Relaxed crystal structures

Li5MgAl3TiF20 (Cmm2), relaxed in r2SCAN:
{"group": "Cmm2", "cell": {"a": 6.34, "b": 6.401, "c": 14.744}, "sites": [["Ti", "2a", 0, 0, -0.0014], ["Li", "2b", 0, 0.5, 0.1003], ["Li", "2a", 0, 0, 0.1949], ["Al", "2b", 0, 0.5, 0.3009], ["Al", "2a", 0, 0, 0.3993], ["Li", "2b", 0, 0.5, 0.5061], ["Mg", "2a", 0, 0, 0.6029], ["Al", "2b", 0, 0.5, 0.701], ["Li", "2a", 0, 0, 0.7961], ["Li", "2b", 0, 0.5, 0.8922], ["F", "4d", 0.2927, 0, 0.0011], ["F", "4e", 0, 0.1956, 0.0957], ["F", "4d", 0.3054, 0, 0.2181], ["F", "4e", 0, 0.2064, 0.3141], ["F", "4d", 0.2954, 0, 0.3925], ["F", "4e", 0, 0.1866, 0.4888], ["F", "4d", 0.3077, 0, 0.6046], ["F", "4e", 0, 0.218, 0.6932], ["F", "4d", 0.3049, 0, 0.7865], ["F", "4e", 0, 0.1968, 0.9068]]}

Li6Al3TaF20 (Cmm2), relaxed in r2SCAN:
{"group": "Cmm2", "cell": {"a": 6.357, "b": 6.415, "c": 15.292}, "sites": [["Ta", "2a", 0, 0, 0.007], ["Li", "2b", 0, 0.5, 0.1255], ["Li", "2a", 0, 0, 0.2204], ["Al", "2b", 0, 0.5, 0.3082], ["Al", "2a", 0, 0, 0.4063], ["Li", "2b", 0, 0.5, 0.5167], ["Li", "2a", 0, 0, 0.603], ["Al", "2b", 0, 0.5, 0.6928], ["Li", "2a", 0, 0, 0.764], ["Li", "2b", 0, 0.5, 0.8682], ["F", "4d", 0.298, 0, 0.0147], ["F", "4e", 0, 0.1971, 0.1028], ["F", "4d", 0.3098, 0, 0.2205], ["F", "4e", 0, 0.2062, 0.313], ["F", "4d", 0.2912, 0, 0.3882], ["F", "4e", 0, 0.1973, 0.4817], ["F", "4d", 0.3044, 0, 0.6076], ["F", "4e", 0, 0.2248, 0.6956], ["F", "4d", 0.3024, 0, 0.7876], ["F", "4e", 0, 0.2107, 0.9217]]}

Cs3Li2Al3TiF18 (R3m), relaxed in r2SCAN:
{"group": "R3m", "cell": {"a": 6.886, "c": 32.559}, "sites": [["Ti", "3a", 0, 0, 0.0012], ["Li", "3a", 0, 0, 0.0864], ["Li", "3a", 0, 0, 0.9129], ["Cs", "3a", 0, 0, 0.4289], ["Cs", "3a", 0, 0, 0.5738], ["Cs", "3a", 0, 0, 0.7096], ["Al", "9b", 0.8332, 0.1668, 0.1666], ["F", "9b", 0.1246, 0.8754, 0.0374], ["F", "9b", 0.8727, 0.1273, 0.9686], ["F", "9b", 0.8588, 0.1412, 0.1128], ["F", "9b", 0.1377, 0.8623, 0.8859], ["F", "9b", 0.1268, 0.8732, 0.1735], ["F", "9b", 0.8731, 0.1269, 0.8247]]}

Cs3Na2Al3TiF18 (R3m), relaxed in r2SCAN:
{"group": "R3m", "cell": {"a": 6.958, "c": 34.118}, "sites": [["Ti", "3a", 0, 0, 0.0017], ["Na", "3a", 0, 0, 0.0871], ["Na", "3a", 0, 0, 0.9154], ["Cs", "3a", 0, 0, 0.4311], ["Cs", "3a", 0, 0, 0.5704], ["Cs", "3a", 0, 0, 0.7082], ["Al", "9b", 0.8323, 0.1677, 0.1649], ["F", "9b", 0.1249, 0.8751, 0.0355], ["F", "9b", 0.8739, 0.1261, 0.9702], ["F", "9b", 0.835, 0.165, 0.1127], ["F", "9b", 0.157, 0.843, 0.8826], ["F", "9b", 0.1248, 0.8752, 0.1651], ["F", "9b", 0.8725, 0.1275, 0.8293]]}

Cs3Na2Al3TiF18 (Cm), relaxed in r2SCAN:
{"group": "Cm", "cell": {"a": 12.119, "b": 6.984, "c": 12.222, "beta": 113.21}, "sites": [["Ti", "2a", 0.0055, 0, 0.0068], ["Na", "2a", 0.087, 0, 0.2681], ["Na", "2a", 0.9184, 0, 0.7378], ["Cs", "2a", 0.4427, 0, 0.3191], ["Cs", "2a", 0.2932, 0, 0.8369], ["Cs", "2a", 0.6985, 0, 0.1345], ["Al", "2a", 0.9989, 0, 0.4972], ["Al", "4b", 0.2505, 0.2508, 0.4976], ["F", "2a", 0.1659, 0, 0.1231], ["F", "4b", 0.9695, 0.188, 0.099], ["F", "2a", 0.8491, 0, 0.8939], ["F", "4b", 0.0439, 0.1883, 0.92], ["F", "2a", 0.9469, 0, 0.3384], ["F", "4b", 0.1749, 0.275, 0.3403], ["F", "2a", 0.0473, 0, 0.6522], ["F", "4b", 0.8238, 0.2682, 0.652], ["F", "2a", 0.2774, 0, 0.4726], ["F", "4b", 0.1069, 0.1855, 0.5031], ["F", "2a", 0.7179, 0, 0.5148], ["F", "4b", 0.8903, 0.1879, 0.4841]]}

Cs3NaLiAl3TiF18 (Cm), relaxed in r2SCAN:
{"group": "Cm", "cell": {"a": 12.024, "b": 6.956, "c": 12.104, "beta": 112.26}, "sites": [["Ti", "2a", -0.0165, 0, 0.0231], ["Li", "2a", 0.0915, 0, 0.2794], ["Na", "2a", 0.9294, 0, 0.7589], ["Cs", "2a", 0.4391, 0, 0.3168], ["Cs", "2a", 0.2958, 0, 0.8312], ["Cs", "2a", 0.7064, 0, 0.145], ["Al", "2a", 0.0034, 0, 0.5003], ["Al", "4b", 0.2532, 0.2499, 0.5], ["F", "2a", 0.1419, 0, 0.1396], ["F", "4b", 0.9447, 0.1898, 0.1128], ["F", "2a", 0.8294, 0, 0.9078], ["F", "4b", 0.0255, 0.1888, 0.9353], ["F", "2a", 0.9688, 0, 0.3425], ["F", "4b", 0.1764, 0.2308, 0.3413], ["F", "2a", 0.0421, 0, 0.6549], ["F", "4b", 0.8252, 0.2378, 0.6549], ["F", "2a", 0.2962, 0, 0.5009], ["F", "4b", 0.1131, 0.1876, 0.5154], ["F", "2a", 0.7083, 0, 0.4901], ["F", "4b", 0.8895, 0.1849, 0.4767]]}

Cs3K2Al3TiF18 (Cm), relaxed in r2SCAN:
{"group": "Cm", "cell": {"a": 12.419, "b": 7.038, "c": 14.251, "beta": 122.96}, "sites": [["Ti", "2a", 0.0027, 0, 0.0038], ["K", "2a", 0.0214, 0, 0.2459], ["K", "2a", 0.9796, 0, 0.7559], ["Cs", "2a", 0.4216, 0, 0.3564], ["Cs", "2a", 0.3547, 0, 0.8198], ["Cs", "2a", 0.6397, 0, 0.1654], ["Al", "2a", -0.0007, 0, 0.5], ["Al", "4b", 0.25, 0.2502, 0.4997], ["F", "2a", 0.157, 0, 0.1493], ["F", "4b", 0.9406, 0.1886, 0.0565], ["F", "2a", 0.8547, 0, 0.8633], ["F", "4b", 0.0694, 0.1907, 0.9581], ["F", "2a", 0.9098, 0, 0.3511], ["F", "4b", 0.149, 0.289, 0.3536], ["F", "2a", 0.0855, 0, 0.6455], ["F", "4b", 0.8473, 0.2856, 0.643], ["F", "2a", 0.2665, 0, 0.4694], ["F", "4b", 0.1048, 0.1844, 0.4994], ["F", "2a", 0.7282, 0, 0.5237], ["F", "4b", 0.8908, 0.1863, 0.4938]]}

Cs5Li3Al6TiF30 (Cm), relaxed in r2SCAN:
{"group": "Cm", "cell": {"a": 12.019, "b": 6.96, "c": 18.54, "beta": 113.95}, "sites": [["Ti", "2a", 0.1044, 0, 0.3366], ["Li", "2a", 0.1897, 0, 0.5019], ["Li", "2a", 0.9193, 0, 0.1446], ["Li", "2a", 0.0567, 0, 0.8286], ["Cs", "2a", 0.5404, 0, 0.5194], ["Cs", "2a", 0.2996, 0, 0.2032], ["Cs", "2a", 0.8076, 0, 0.4166], ["Cs", "2a", 0.6951, 0, 0.7879], ["Cs", "2a", 0.4176, 0, 0.8762], ["Al", "2a", -0.0033, 0, -0.0018], ["Al", "4b", 0.2451, 0.2488, -0.0025], ["Al", "2a", 0.1118, 0, 0.6533], ["Al", "4b", 0.3634, 0.2513, 0.6539], ["F", "2a", 0.9499, 0, 0.2546], ["F", "2a", 0.2625, 0, 0.4207], ["F", "4b", 0.0611, 0.1834, 0.3968], ["F", "4b", 0.1568, 0.1939, 0.2901], ["F", "2a", 0.2972, 0, 0.0137], ["F", "2a", 0.6945, 0, 0.9809], ["F", "4b", 0.8811, 0.1856, 0.9819], ["F", "4b", 0.1096, 0.1875, 0.0133], ["F", "2a", 0.0323, 0, 0.1006], ["F", "4b", 0.8233, 0.2073, 0.0994], ["F", "2a", 0.96, 0, 0.8957], ["F", "4b", 0.168, 0.2062, 0.8955], ["F", "2a", 0.4109, 0, 0.662], ["F", "2a", 0.8119, 0, 0.6423], ["F", "4b", 0.9976, 0.1883, 0.6354], ["F", "4b", 0.2255, 0.1876, 0.6678], ["F", "2a", 0.1467, 0, 0.7541], ["F", "4b", 0.943, 0.217, 0.7552], ["F", "2a", 0.0764, 0, 0.5502], ["F", "4b", 0.2808, 0.222, 0.5507]]}

Cs5Li3Al6TiF30 (Cm), relaxed in r2SCAN:
{"group": "Cm", "cell": {"a": 12.016, "b": 6.927, "c": 17.881, "beta": 111.12}, "sites": [["Ti", "2a", 0.1235, 0, 0.3281], ["Li", "2a", 0.2055, 0, 0.4937], ["Li", "2a", 0.8922, 0, 0.1517], ["Li", "2a", 0.0511, 0, 0.8268], ["Cs", "2a", 0.5523, 0, 0.5087], ["Cs", "2a", 0.5526, 0, 0.1403], ["Cs", "2a", 0.8352, 0, 0.4033], ["Cs", "2a", 0.6946, 0, 0.7845], ["Cs", "2a", 0.4075, 0, 0.8696], ["Al", "2a", -0.0212, 0, 0.0011], ["Al", "4b", 0.2273, 0.2484, 0.0013], ["Al", "2a", 0.1221, 0, 0.6503], ["Al", "4b", 0.3734, 0.2512, 0.6502], ["F", "2a", 0.9608, 0, 0.2633], ["F", "2a", 0.2825, 0, 0.4022], ["F", "4b", 0.0929, 0.1814, 0.3991], ["F", "4b", 0.1574, 0.2026, 0.2736], ["F", "2a", 0.2798, 0, 0.0169], ["F", "2a", 0.6771, 0, 0.9852], ["F", "4b", 0.8651, 0.1884, 0.985], ["F", "4b", 0.0892, 0.1905, 0.0164], ["F", "2a", 0.0042, 0, 0.1041], ["F", "4b", 0.7973, 0.2071, 0.1046], ["F", "2a", 0.9502, 0, 0.8974], ["F", "4b", 0.1582, 0.2075, 0.8976], ["F", "2a", 0.4226, 0, 0.6641], ["F", "2a", 0.8214, 0, 0.635], ["F", "4b", 1.011, 0.19, 0.6343], ["F", "4b", 0.2346, 0.1882, 0.6647], ["F", "2a", 0.1508, 0, 0.7536], ["F", "4b", 0.9424, 0.2096, 0.7535], ["F", "2a", 0.0928, 0, 0.5461], ["F", "4b", 0.3036, 0.2128, 0.546]]}

Cs5Li3Al6TiF30 (Cm), relaxed in r2SCAN:
{"group": "Cm", "cell": {"a": 12.287, "b": 6.948, "c": 18.736, "beta": 115.34}, "sites": [["Al", "2a", 0.1235, 0, 0.3281], ["Li", "2a", 0.1938, 0, 0.4769], ["Li", "2a", 0.8942, 0, 0.1503], ["Li", "2a", 0.0144, 0, 0.8362], ["Cs", "2a", 0.5374, 0, 0.4612], ["Cs", "2a", 0.5115, 0, 0.1727], ["Cs", "2a", 0.8353, 0, 0.3577], ["Cs", "2a", 0.6586, 0, 0.795], ["Cs", "2a", 0.3905, 0, 0.8818], ["Al", "2a", -0.0387, 0, 0.0002], ["Al", "4b", 0.2097, 0.2486, 0.0001], ["Ti", "2a", 0.0745, 0, 0.6514], ["Al", "4b", 0.3278, 0.2499, 0.6554], ["F", "2a", 0.9665, 0, 0.2564], ["F", "2a", 0.2769, 0, 0.4114], ["F", "4b", 0.0863, 0.1746, 0.3903], ["F", "4b", 0.1602, 0.1932, 0.2803], ["F", "2a", 0.2615, 0, 0.0131], ["F", "2a", 0.6595, 0, 0.9823], ["F", "4b", 0.8425, 0.1867, 0.9807], ["F", "4b", 0.073, 0.1891, 0.0129], ["F", "2a", -0.0059, 0, 0.0993], ["F", "4b", 0.793, 0.2086, 0.1004], ["F", "2a", 0.9207, 0, 0.8969], ["F", "4b", 0.1278, 0.2064, 0.8972], ["F", "2a", 0.3764, 0, 0.6746], ["F", "2a", 0.7802, 0, 0.639], ["F", "4b", -0.0381, 0.1976, 0.6374], ["F", "4b", 0.1933, 0.1946, 0.6734], ["F", "2a", 0.1132, 0, 0.7575], ["F", "4b", 0.9095, 0.2057, 0.7561], ["F", "2a", 0.0364, 0, 0.5479], ["F", "4b", 0.2456, 0.203, 0.5562]]}
